Relaxed structures from a DFT study of one V atom on free-standing pristine monolayer 1T-HfSe2

They can include metastable forms and reference structures, such as a clean host or a free molecule. Learned potentials proposed many of the starting structures, and made any amorphous part.

A slab (Hf16Se32V, net moment 3 μB), relaxed in r2SCAN+rVV10:
49
Lattice="15.019 0 0 -7.5095 13.0068 0 0 0 17" pbc="T T F"
Se 0.935 2.718 6.544
Se 4.713 2.724 6.516
Se 8.433 2.734 6.524
Se 6.582 5.939 6.525
Se 8.454 9.227 6.549
Se -4.69 12.46 6.544
Se 12.216 2.712 6.55
Se -0.934 5.958 6.554
Se 2.822 5.963 6.554
Se 10.321 5.961 6.562
Se -2.819 9.222 6.554
Se 0.943 9.218 6.557
Se 4.699 9.218 6.553
Se -0.937 12.472 6.554
Se 2.821 12.471 6.554
Se 6.578 12.472 6.608
Hf 10.251 1.678 8.046
Hf 6.577 8.042 8.047
Hf 6.552 1.617 8.129
Hf -0.933 1.655 8.104
Hf 2.87 1.66 8.056
Hf -2.814 4.882 8.104
Hf 0.939 4.864 8.112
Hf 4.675 4.868 8.129
Hf 8.448 4.88 8.136
Hf -4.686 8.129 8.104
Hf -0.942 8.129 8.102
Hf 2.796 8.1 8.124
Hf 4.63 11.346 8.058
Hf -6.541 11.371 8.1
Hf -2.828 11.392 8.114
Hf 0.901 11.38 8.124
Se 4.688 0.548 9.678
Se 1.044 0.605 9.739
Se 8.453 0.551 9.666
Se 12.116 0.579 9.732
Se -0.941 3.79 9.689
Se 2.817 3.79 9.677
Se 6.568 3.795 9.674
Se 10.327 3.779 9.673
Se -2.821 7.046 9.669
Se 0.929 7.047 9.676
Se 4.7 7.049 9.667
Se 8.434 7.057 9.673
Se 6.557 10.207 9.731
Se -4.702 10.303 9.689
Se -0.944 10.292 9.676
Se 2.823 10.305 9.673
V 6.591 12.478 10.484

A slab (Hf16Se32V, net moment 3 μB), relaxed in r2SCAN+rVV10:
49
Lattice="15.019 0 0 -7.5095 13.0068 0 0 0 17" pbc="T T F"
Se 0.97 2.733 6.365
Se 8.411 2.747 6.425
Se 12.158 2.735 6.383
Se 4.726 2.75 6.44
Se -0.948 5.942 6.448
Se 2.861 5.975 6.429
Se 10.273 5.973 6.428
Se -2.83 9.21 6.432
Se 0.942 9.211 6.443
Se 4.704 9.167 6.425
Se 8.429 9.164 6.44
Se 6.565 12.424 6.369
Se -4.72 12.478 6.445
Se -0.944 12.477 6.434
Se 2.828 12.481 6.45
Se 6.562 5.965 6.472
Hf -0.939 1.627 7.749
Hf 2.891 1.671 7.931
Hf 10.246 1.678 7.944
Hf 1.018 4.921 7.933
Hf 12.119 4.92 7.943
Hf 4.697 11.289 7.936
Hf 8.445 11.293 7.933
Hf 6.574 1.617 8.02
Hf -4.685 8.133 8.02
Hf -0.941 8.129 7.984
Hf 2.802 8.138 8.016
Hf -2.812 11.379 7.988
Hf 0.94 11.383 7.984
Hf 4.718 4.891 8.059
Hf 8.426 4.892 8.057
Hf 6.571 8.101 8.058
Se 0.951 0.535 9.525
Se 12.194 0.54 9.534
Se -0.942 3.805 9.532
Se -0.939 10.298 9.549
Se 4.675 0.548 9.557
Se 8.463 0.542 9.551
Se 2.791 3.779 9.559
Se 6.569 3.781 9.607
Se 10.346 3.783 9.567
Se -2.809 7.033 9.55
Se 0.935 7.029 9.558
Se 4.683 7.051 9.594
Se 8.459 7.053 9.61
Se -4.707 10.311 9.555
Se 2.827 10.309 9.557
Se 6.572 10.326 9.56
V -0.933 1.625 10.635

A slab (Hf16Se32V, net moment 3 μB), relaxed in r2SCAN+rVV10:
49
Lattice="15.019 0 0 -7.5095 13.0068 0 0 0 17" pbc="T T F"
Se 0.85 2.717 6.362
Se 4.701 2.717 6.362
Se 8.443 2.724 6.411
Se 12.127 2.724 6.411
Se -1.025 5.953 6.412
Se 6.577 5.954 6.412
Se -2.868 9.144 6.411
Se 8.419 9.144 6.411
Se 0.887 9.185 6.413
Se 4.665 9.185 6.413
Se -4.734 12.388 6.361
Se -1 12.457 6.448
Se 2.776 12.458 6.412
Se 6.552 12.456 6.448
Se 2.776 5.916 6.45
Se 10.285 5.941 6.469
Hf 2.776 1.605 7.685
Hf 6.627 1.651 7.928
Hf 13.944 1.651 7.928
Hf 0.811 4.917 7.93
Hf 4.741 4.917 7.93
Hf -2.848 11.253 7.928
Hf 8.4 11.253 7.928
Hf 10.285 1.598 8.01
Hf 8.438 4.874 8.049
Hf 12.133 4.875 8.049
Hf -0.972 8.112 8.011
Hf 2.776 8.121 7.963
Hf 6.523 8.112 8.011
Hf 10.285 8.073 8.049
Hf 0.908 11.355 7.96
Hf 4.643 11.355 7.961
Se 0.902 0.523 9.516
Se 4.649 0.523 9.516
Se 8.387 0.519 9.547
Se 12.183 0.519 9.547
Se -0.959 3.761 9.534
Se 2.776 3.765 9.517
Se 6.511 3.761 9.534
Se 0.911 7.007 9.549
Se 4.641 7.007 9.549
Se -4.734 10.299 9.533
Se -0.988 10.295 9.547
Se 2.776 10.277 9.527
Se 6.539 10.295 9.547
Se 10.285 3.762 9.602
Se -2.847 7.03 9.602
Se 8.399 7.03 9.602
V 2.776 1.602 10.639

A slab (Hf16Se32V, net moment 3 μB), relaxed in r2SCAN+rVV10:
49
Lattice="15.019 0 0 -7.5095 13.0068 0 0 0 17" pbc="T T F"
Se 0.938 2.728 6.899
Se 4.696 2.713 6.862
Se 8.442 2.712 6.862
Se 12.2 2.729 6.9
Se -0.939 5.949 6.885
Se 2.808 5.966 6.856
Se 6.569 5.958 6.862
Se 10.33 5.966 6.855
Se -2.83 9.22 6.885
Se 0.948 9.222 6.885
Se 4.676 9.204 6.9
Se 8.461 9.205 6.899
Se -4.679 12.457 6.9
Se -0.941 12.459 6.856
Se 2.799 12.458 6.9
Se 6.569 12.466 7.411
Hf 6.57 1.639 8.432
Hf 2.856 1.653 8.447
Hf 10.28 1.65 8.447
Hf 4.7 4.872 8.432
Hf 8.436 4.874 8.432
Hf -0.941 8.131 8.377
Hf 6.57 8.081 8.446
Hf -0.939 1.915 8.494
Hf 0.972 4.927 8.455
Hf 12.163 4.923 8.455
Hf 2.795 8.076 8.455
Hf 10.348 8.076 8.454
Hf -6.324 11.237 8.495
Hf 4.441 11.239 8.494
Hf -2.761 11.393 8.454
Hf 0.877 11.389 8.454
Se 4.72 0.546 10.002
Se 8.417 0.547 10.002
Se 2.833 3.818 10.002
Se 6.569 3.794 10.002
Se 10.307 3.818 10.002
Se 4.68 7.02 10.002
Se 8.457 7.019 10.002
Se -2.794 7.061 10.009
Se 0.912 7.06 10.009
Se -0.94 10.27 10.009
V 6.569 12.466 9.98
Se 1.117 0.648 10.145
Se 12.021 0.646 10.145
Se -0.94 3.904 10.111
Se 6.57 10.09 10.145
Se -4.6 10.243 10.111
Se 2.719 10.243 10.111
